Relaxed point defects in GaZn2Li5N4 (I-4)

Each is one defect in a periodic cell, named by the atoms that it adds and removes. Nearby atoms may have rearranged, and its site needn't be the most stable one. Unless it was free, the lattice is the bulk crystal's, which may come from another functional.

One N vacancy (Ga8Li40N31Zn16, charge +2, atomic moments summing to 0.4 μB), loosely relaxed in HSE06:
95
Lattice="-9.6474 0 0 0 -9.6474 0 -4.8237 -4.8237 9.6569" pbc="T T T"
Ga -4.844 -9.624 0.006
Zn -2.407 -7.23 0.004
Li -0.015 -7.232 0.014
Ga -9.643 -4.839 0.013
Li -4.76 -7.222 0.102
Li -9.649 -2.47 0.092
Li -4.837 -2.396 0.094
N -1.179 -1.142 1.15
N -3.639 -8.506 1.156
N -5.994 -5.952 1.155
N -1.154 -5.993 1.159
N -8.472 -3.684 1.155
N -3.642 -3.682 1.152
N -6.057 -1.086 1.157
Li -4.75 -9.616 2.443
Zn -2.403 -9.636 2.425
Li -7.089 -7.166 2.418
Li -4.779 -7.224 2.42
Li -2.448 -7.245 2.369
Li -9.654 -4.767 2.443
Zn -7.251 -4.819 2.422
Li -4.829 -4.804 2.426
Zn -2.416 -4.83 2.419
Li -7.297 -2.466 2.365
Li -9.67 -2.44 2.414
Li -4.845 -2.407 2.425
Li -2.45 -2.421 2.363
Li -9.673 -9.757 2.496
Zn -7.076 -9.779 2.603
Li -9.776 -7.083 2.57
N -8.378 -10.876 3.677
N -3.548 -10.874 3.657
N -10.9 -8.412 3.661
N -6.1 -8.406 3.68
N -8.371 -6.079 3.66
N -3.547 -6.065 3.663
N -10.918 -3.594 3.657
N -6.111 -3.592 3.661
Li -4.823 -7.236 4.744
Li -9.649 -2.415 4.746
Li -4.821 -2.421 4.724
Zn -4.811 -9.661 4.834
Zn -9.651 -9.638 4.849
Li -9.645 -7.243 4.805
Ga -7.249 -7.239 4.849
Ga -2.414 -7.234 4.825
Zn -9.656 -4.826 4.823
Zn -4.829 -4.83 4.782
Ga -7.226 -2.428 4.837
Ga -2.409 -2.413 4.795
Li -12.054 -9.648 4.909
Li -12.064 -4.825 4.898
Li -7.24 -4.832 4.909
Li -7.243 -9.647 5.01
N -10.884 -10.927 5.974
N -6.05 -10.929 5.988
N -8.421 -8.37 6.009
N -3.591 -8.38 5.98
N -10.884 -6.099 5.983
N -6.056 -6.1 5.98
N -3.592 -3.557 5.955
N -8.42 -3.549 5.985
Li -4.8 -4.828 7.113
Li -12.064 -12.112 7.19
Zn -4.815 -12.072 7.196
Zn -9.643 -12.031 7.229
Li -12.049 -9.668 7.239
Li -4.831 -9.658 7.206
Li -9.647 -9.624 7.205
Zn -4.848 -7.264 7.215
Li -12.057 -4.846 7.213
Li -9.645 -4.806 7.194
Li -7.246 -4.827 7.232
Li -7.247 -12.034 7.27
Li -7.236 -9.638 7.287
Li -12.063 -7.267 7.257
Zn -9.663 -7.216 7.264
Li -7.254 -7.224 7.267
N -10.808 -13.274 8.517
N -5.956 -13.296 8.501
N -13.331 -10.856 8.52
N -8.504 -10.824 8.511
N -10.794 -8.451 8.518
N -5.952 -8.477 8.515
N -13.342 -5.997 8.499
N -8.531 -5.985 8.523
Zn -11.893 -11.871 9.495
Ga -4.985 -4.974 9.501
Li -12.073 -4.806 9.535
Li -7.226 -9.657 9.592
Li -12.063 -9.561 9.596
Ga -9.634 -9.626 9.646
Zn -7.263 -7.26 9.632
Li -7.31 -4.817 9.592
Zn -12.068 -7.211 9.653

One N vacancy (Ga8Li40N31Zn16, charge +1), loosely relaxed in HSE06:
95
Lattice="-9.6474 0 0 0 -9.6474 0 -4.8237 -4.8237 9.6569" pbc="T T T"
Ga -4.822 -9.635 -0.001
Li -0.023 -7.215 0.02
Ga -9.647 -4.82 0.004
Li -4.792 -7.23 0.086
Li -9.657 -2.418 0.072
Li -4.833 -2.407 0.09
N -3.643 -8.511 1.153
N -6.001 -5.958 1.155
N -1.161 -5.974 1.158
N -8.474 -3.685 1.153
N -3.65 -3.693 1.153
N -6.025 -1.107 1.155
N -1.181 -1.142 1.153
Li -4.798 -9.637 2.444
Zn -2.417 -9.644 2.41
Li -7.1 -7.155 2.428
Li -4.784 -7.237 2.414
Li -2.427 -7.239 2.365
Li -9.656 -4.797 2.446
Zn -7.25 -4.804 2.416
Zn -2.418 -4.827 2.418
Li -9.655 -2.443 2.405
Li -7.258 -2.424 2.36
Li -4.831 -2.412 2.42
Li -2.424 -2.414 2.372
Li -9.696 -9.763 2.501
Zn -7.18 -9.691 2.477
Li -9.727 -7.146 2.512
Li -4.831 -4.818 2.451
N -8.374 -10.874 3.667
N -3.549 -10.881 3.665
N -10.912 -8.412 3.665
N -6.11 -8.412 3.67
N -8.374 -6.072 3.665
N -3.55 -6.064 3.67
N -10.925 -3.589 3.667
N -6.108 -3.588 3.669
Li -4.829 -7.237 4.744
Li -9.649 -2.411 4.74
Li -4.824 -2.417 4.733
Zn -4.815 -9.657 4.828
Zn -9.647 -9.638 4.846
Li -9.65 -7.238 4.781
Ga -7.247 -7.238 4.842
Ga -2.415 -7.234 4.822
Zn -9.656 -4.823 4.823
Zn -4.828 -4.828 4.822
Ga -7.234 -2.418 4.826
Ga -2.413 -2.412 4.813
Li -12.056 -9.651 4.902
Li -7.238 -9.648 4.949
Li -12.064 -4.826 4.902
Li -7.238 -4.828 4.907
N -10.884 -10.925 5.975
N -6.058 -10.928 5.978
N -8.414 -8.369 5.994
N -3.588 -8.372 5.975
N -10.886 -6.102 5.98
N -6.065 -6.106 5.98
N -3.59 -3.55 5.97
N -8.419 -3.546 5.976
Li -12.066 -12.073 7.236
Zn -4.823 -12.07 7.216
Zn -9.647 -12.044 7.232
Li -12.054 -9.651 7.237
Li -4.83 -9.654 7.2
Li -9.648 -9.634 7.204
Zn -4.836 -7.246 7.234
Li -12.068 -4.829 7.223
Li -9.653 -4.815 7.193
Li -7.245 -4.824 7.238
Li -4.831 -4.833 7.195
Li -7.241 -12.049 7.273
Li -7.238 -9.647 7.26
Li -12.064 -7.243 7.265
Zn -9.656 -7.226 7.256
Li -7.245 -7.232 7.284
N -10.792 -13.282 8.511
N -5.956 -13.297 8.504
N -13.328 -10.84 8.515
N -8.512 -10.826 8.507
N -10.787 -8.466 8.512
N -5.957 -8.479 8.507
N -13.338 -6.002 8.5
N -8.526 -5.993 8.513
Li -12.046 -4.835 9.53
Zn -11.98 -11.977 9.582
Li -7.233 -9.656 9.581
Li -12.062 -9.608 9.58
Ga -9.64 -9.639 9.649
Zn -12.071 -7.227 9.645
Ga -4.853 -4.863 9.629
Li -7.243 -4.83 9.57
Zn -7.233 -12.063 9.651
Zn -7.248 -7.247 9.65

One N vacancy (Ga8Li40N31Zn16, atomic moments summing to 0.6 μB), loosely relaxed in HSE06:
95
Lattice="-9.6474 0 0 0 -9.6474 0 -4.8237 -4.8237 9.6569" pbc="T T T"
Ga -4.85 -9.635 0
Li -0.046 -7.26 0.014
Ga -9.642 -4.849 0.004
Ga -4.817 -4.81 0.001
Zn -2.44 -2.445 0.005
Ga -0.056 -0.031 0.016
Zn -7.196 -7.27 0.126
Li -4.826 -7.224 0.084
Li -9.673 -2.433 0.066
Li -4.848 -2.403 0.085
N -8.481 -3.69 1.147
N -6.043 -1.114 1.146
N -3.652 -8.516 1.152
N -1.163 -5.998 1.157
N -5.965 -5.911 1.183
N -3.642 -3.693 1.158
N -1.241 -1.207 1.151
Zn -7.23 -9.468 2.335
Zn -2.439 -9.655 2.399
Li -4.726 -7.251 2.419
Li -2.347 -7.242 2.357
Li -9.638 -4.858 2.444
Zn -2.405 -4.83 2.408
Zn -7.234 -4.726 2.407
Li -9.663 -2.482 2.393
Li -4.832 -2.418 2.417
Li -2.427 -2.417 2.383
Li -7.242 -2.281 2.358
Li -9.716 -9.813 2.471
Li -4.847 -9.659 2.454
Li -9.601 -7.225 2.462
Li -6.985 -7.045 2.501
Li -4.813 -4.825 2.451
N -8.371 -10.833 3.644
N -3.549 -10.882 3.679
N -10.9 -8.418 3.656
N -6.066 -8.389 3.713
N -3.535 -6.056 3.675
N -8.35 -6.039 3.682
N -10.927 -3.591 3.674
N -6.094 -3.562 3.677
Li -9.654 -2.391 4.731
Li -4.824 -2.396 4.738
Ga -12.059 -12.057 4.845
Ga -7.24 -12.037 4.813
Zn -9.627 -9.624 4.826
Zn -4.804 -9.636 4.835
Ga -12.048 -7.239 4.817
Li -9.636 -7.218 4.76
Li -4.813 -7.22 4.757
Zn -9.641 -4.805 4.82
Zn -4.819 -4.813 4.835
Li -12.04 -9.651 4.898
Li -7.217 -9.633 4.875
Ga -7.233 -7.229 4.863
Li -12.053 -4.826 4.894
Li -7.225 -4.807 4.903
N -10.879 -10.915 5.982
N -6.056 -10.916 5.977
N -8.414 -8.366 5.994
N -3.569 -8.376 5.98
N -10.878 -6.097 5.975
N -6.054 -6.089 5.993
N -3.591 -3.553 5.982
N -8.429 -3.53 5.964
Zn -9.665 -12.052 7.237
Zn -4.841 -12.087 7.221
Li -12.056 -9.657 7.238
Li -4.838 -9.675 7.206
Li -9.653 -9.644 7.205
Li -7.239 -9.643 7.229
Zn -4.829 -7.261 7.235
Zn -9.657 -7.231 7.248
Li -4.861 -4.85 7.221
Li -12.087 -4.833 7.211
Li -9.674 -4.824 7.198
Li -7.263 -4.807 7.23
Li -12.08 -12.067 7.337
Li -7.256 -12.043 7.256
Li -12.067 -7.243 7.259
Li -7.242 -7.219 7.293
N -10.803 -13.288 8.503
N -6.015 -13.311 8.458
N -13.326 -10.88 8.54
N -8.517 -10.828 8.502
N -10.791 -8.468 8.502
N -5.962 -8.5 8.497
N -13.363 -6.032 8.485
N -8.539 -6.004 8.505
Li -12.083 -4.865 9.496
Zn -7.256 -12.088 9.632
Li -12.05 -9.676 9.574
Li -7.229 -9.675 9.565
Zn -12.087 -7.259 9.638
Li -7.269 -4.852 9.559

One N vacancy (Ga8Li40N31Zn16, charge -1), relaxed in HSE06:
95
Lattice="-9.6474 0 0 0 -9.6474 0 -4.8237 -4.8237 9.6569" pbc="T T T"
Ga -4.807 -4.788 0.007
Zn -2.453 -2.461 0.015
Ga -9.7 -9.65 0.122
Li -4.821 -7.201 0.078
Li -4.861 -2.385 0.075
Li -0.045 -2.419 0.062
Zn -7.158 -7.341 0.282
N -3.648 -8.522 1.149
N -1.152 -6.003 1.148
N -8.506 -3.691 1.137
N -6.044 -1.099 1.134
N -5.926 -5.838 1.196
N -3.642 -3.693 1.166
N -1.288 -1.263 1.169
Zn -7.155 -9.18 2.103
Li -2.268 -7.26 2.341
Zn -2.425 -9.674 2.393
Li -9.5 -7.308 2.407
Li -4.679 -7.249 2.412
Li -9.613 -4.925 2.44
Zn -2.393 -4.842 2.4
Zn -7.218 -4.63 2.388
Li -9.692 -2.528 2.404
Li -4.856 -2.414 2.415
Li -2.451 -2.437 2.392
Li -7.274 -2.1 2.357
Li -9.683 -9.887 2.488
Li -4.843 -9.671 2.474
Li -4.795 -4.807 2.469
Li -6.893 -6.908 2.56
N -8.417 -10.866 3.684
N -3.558 -10.886 3.692
N -10.9 -8.43 3.662
N -6.048 -8.373 3.738
N -3.525 -6.062 3.679
N -8.338 -6.031 3.691
N -10.941 -3.604 3.688
N -6.093 -3.547 3.695
Li -9.639 -7.222 4.735
Li -9.673 -2.402 4.744
Li -4.84 -2.391 4.742
Ga -7.265 -12.036 4.815
Zn -9.63 -9.638 4.836
Li -7.222 -9.641 4.765
Zn -4.813 -9.629 4.85
Ga -12.045 -7.249 4.814
Li -4.807 -7.216 4.764
Zn -9.639 -4.812 4.817
Ga -12.073 -12.063 4.865
Li -12.044 -9.659 4.896
Ga -7.23 -7.234 4.878
Li -12.054 -4.832 4.88
Li -7.226 -4.81 4.896
Zn -4.82 -4.813 4.867
N -10.899 -10.92 5.996
N -6.069 -10.916 5.972
N -8.416 -8.364 5.99
N -3.558 -8.381 5.981
N -10.883 -6.104 5.969
N -6.059 -6.092 6.004
N -3.593 -3.557 5.991
N -8.439 -3.541 5.967
Zn -9.679 -12.06 7.236
Zn -4.862 -12.099 7.22
Li -12.071 -9.665 7.236
Li -4.855 -9.69 7.209
Li -9.667 -9.649 7.211
Li -7.247 -9.64 7.19
Zn -4.821 -7.269 7.24
Zn -9.658 -7.234 7.238
Li -12.101 -4.84 7.18
Li -9.681 -4.827 7.193
Li -7.277 -4.796 7.223
Li -7.271 -12.041 7.255
Li -12.065 -7.248 7.26
Li -7.239 -7.213 7.313
Li -4.889 -4.866 7.284
Li -12.096 -12.074 7.423
N -6.051 -13.308 8.43
N -10.792 -13.292 8.486
N -13.334 -10.887 8.544
N -8.526 -10.82 8.498
N -10.788 -8.472 8.499
N -5.97 -8.513 8.489
N -13.365 -6.058 8.472
N -8.547 -6.008 8.498
Li -12.101 -4.89 9.422
Li -7.226 -9.688 9.547
Li -7.261 -4.871 9.546
Zn -7.252 -12.102 9.62
Li -4.862 -12.108 9.649
Li -12.045 -9.729 9.566
Ga -4.818 -9.68 9.648
Zn -12.103 -7.28 9.635
Ga -9.676 -14.449 9.653

One N vacancy (Ga8Li40N31Zn16, charge -3), relaxed in HSE06:
95
Lattice="-9.6474 0 0 0 -9.6474 0 -4.8237 -4.8237 9.6569" pbc="T T T"
Ga -4.809 -4.786 0.034
Zn -7.253 -2.462 0.011
Li -4.833 -2.395 0.048
Zn -2.436 -2.421 0.03
Li -4.952 -7.216 0.107
Li -9.673 -2.326 0.106
Ga -9.534 -9.527 0.267
Zn -7.396 -7.415 0.269
N -1.194 -5.949 1.086
N -8.496 -3.704 1.146
N -5.984 -1.138 1.125
N -3.659 -8.502 1.154
N -5.894 -5.831 1.233
N -3.634 -3.67 1.173
N -1.297 -1.243 1.212
Zn -7.435 -9.33 2.111
Li -9.257 -7.603 2.199
Li -2.115 -7.259 2.327
Zn -2.487 -9.668 2.399
Li -5.013 -9.554 2.437
Li -4.602 -7.196 2.435
Li -9.556 -5.13 2.378
Zn -2.375 -4.83 2.389
Zn -7.195 -4.686 2.395
Li -4.842 -2.369 2.402
Li -2.439 -2.429 2.412
Li -7.279 -2.13 2.395
Li -6.843 -7.021 2.509
Li -4.777 -4.769 2.505
Li -9.672 -2.632 2.453
Li -9.746 -10.042 2.583
N -3.561 -10.895 3.718
N -10.923 -8.472 3.689
N -8.299 -6.047 3.689
N -3.497 -6.039 3.696
N -10.954 -3.614 3.718
N -6.085 -3.561 3.715
N -8.459 -11.002 3.786
N -5.98 -8.35 3.768
Li -9.613 -7.259 4.633
Li -7.212 -9.677 4.685
Li -4.859 -2.378 4.73
Zn -4.794 -9.614 4.83
Ga -12.031 -7.254 4.815
Li -4.778 -7.193 4.794
Zn -9.627 -4.839 4.797
Li -9.694 -2.452 4.807
Ga -12.084 -12.067 4.891
Li -12.038 -9.662 4.911
Zn -9.61 -9.67 4.864
Ga -7.196 -7.257 4.861
Li -12.048 -4.835 4.888
Li -7.219 -4.839 4.909
Zn -4.819 -4.802 4.913
Ga -7.284 -2.44 4.857
N -6.096 -10.893 5.946
N -10.914 -10.93 6.027
N -8.407 -8.366 5.975
N -3.551 -8.343 5.995
N -10.863 -6.113 5.961
N -6.05 -6.079 6.018
N -8.446 -3.597 6.004
N -3.597 -3.551 6.014
Li -7.285 -9.622 7.15
Zn -4.89 -12.027 7.186
Li -9.724 -9.674 7.24
Li -12.132 -9.633 7.232
Li -4.914 -9.604 7.171
Zn -9.637 -7.248 7.212
Li -12.073 -4.819 7.196
Li -9.637 -4.844 7.188
Li -7.26 -4.776 7.23
Zn -9.688 -12.087 7.264
Li -7.293 -12.01 7.262
Li -12.044 -7.233 7.282
Li -7.222 -7.192 7.314
Zn -4.802 -7.204 7.268
Li -4.858 -4.78 7.399
Li -12.125 -12.049 7.464
N -6.119 -13.217 8.379
N -13.415 -10.711 8.385
N -10.749 -13.333 8.469
N -8.559 -10.794 8.488
N -10.777 -8.47 8.501
N -5.998 -8.437 8.478
N -13.319 -6.037 8.504
N -8.51 -6.019 8.486
Li -12.006 -4.905 9.414
Li -4.944 -11.996 9.508
Li -7.24 -9.65 9.516
Li -7.154 -4.838 9.541
Zn -7.32 -12.076 9.608
Li -12.056 -9.772 9.559
Ga -4.831 -9.606 9.604
Ga -9.618 -4.822 9.646

One N vacancy (Ga8Li40N31Zn16, charge -2, atomic moments summing to 0.6 μB), relaxed in HSE06:
95
Lattice="-9.6474 0 0 0 -9.6474 0 -4.8237 -4.8237 9.6569" pbc="T T T"
Ga -4.8 -4.779 0.014
Zn -2.442 -2.445 0.016
Li -4.853 -7.2 0.089
Li -9.682 -2.389 0.082
Li -4.848 -2.378 0.065
Ga -9.642 -9.61 0.187
Zn -7.226 -7.314 0.255
N -1.154 -5.992 1.126
N -8.502 -3.688 1.138
N -6.033 -1.09 1.123
N -3.648 -8.511 1.152
N -5.915 -5.822 1.198
N -3.633 -3.682 1.169
N -1.288 -1.255 1.186
Zn -7.32 -9.163 2.054
Li -9.393 -7.447 2.329
Li -2.224 -7.262 2.347
Zn -2.452 -9.674 2.401
Li -4.66 -7.241 2.425
Li -9.582 -5.017 2.423
Zn -2.378 -4.841 2.395
Zn -7.203 -4.62 2.389
Li -9.684 -2.581 2.44
Li -4.859 -2.399 2.414
Li -2.449 -2.436 2.394
Li -7.291 -2.043 2.379
Li -9.688 -9.967 2.544
Li -4.939 -9.627 2.461
Li -6.883 -6.918 2.536
Li -4.781 -4.802 2.481
N -3.566 -10.895 3.7
N -10.918 -8.456 3.68
N -6.021 -8.364 3.738
N -3.514 -6.06 3.682
N -8.321 -6.035 3.692
N -10.948 -3.618 3.702
N -6.084 -3.556 3.71
N -8.462 -10.97 3.762
Li -7.232 -9.669 4.689
Li -9.63 -7.251 4.691
Li -4.853 -2.389 4.741
Zn -4.816 -9.625 4.841
Ga -12.041 -7.259 4.817
Li -4.796 -7.211 4.777
Zn -9.632 -4.837 4.815
Li -9.689 -2.446 4.791
Ga -7.282 -2.428 4.845
Ga -2.433 -12.071 4.87
Li -12.051 -9.668 4.906
Zn -9.629 -9.669 4.855
Ga -7.218 -7.256 4.863
Li -12.051 -4.842 4.881
Li -7.221 -4.833 4.904
Zn -4.819 -4.814 4.884
N -10.914 -10.932 6.016
N -6.078 -10.916 5.967
N -8.414 -8.372 5.984
N -3.558 -8.372 5.99
N -10.877 -6.115 5.966
N -6.054 -6.095 6.009
N -8.435 -3.585 6.003
N -3.593 -3.562 5.999
Zn -4.862 -12.073 7.207
Li -12.094 -9.659 7.238
Li -9.684 -9.657 7.224
Li -4.871 -9.659 7.195
Li -7.258 -9.642 7.161
Zn -9.646 -7.238 7.226
Li -12.078 -4.836 7.177
Li -9.646 -4.83 7.194
Li -7.259 -4.802 7.233
Zn -9.672 -12.071 7.25
Li -7.269 -12.04 7.269
Li -12.055 -7.248 7.273
Li -7.231 -7.216 7.306
Zn -4.813 -7.247 7.251
Li -4.863 -4.836 7.329
Li -12.094 -12.065 7.422
N -6.054 -13.283 8.43
N -10.763 -13.299 8.468
N -13.353 -10.81 8.478
N -8.527 -10.808 8.495
N -10.779 -8.463 8.501
N -5.979 -8.486 8.485
N -13.349 -6.049 8.482
N -8.529 -6.013 8.497
Li -12.077 -4.857 9.397
Li -7.225 -9.675 9.533
Ga -9.657 -14.447 9.649
Zn -7.26 -12.093 9.625
Li -4.862 -12.065 9.59
Li -12.043 -9.707 9.562
Ga -4.817 -9.65 9.632
Li -7.226 -4.86 9.55
Zn -12.09 -7.255 9.654
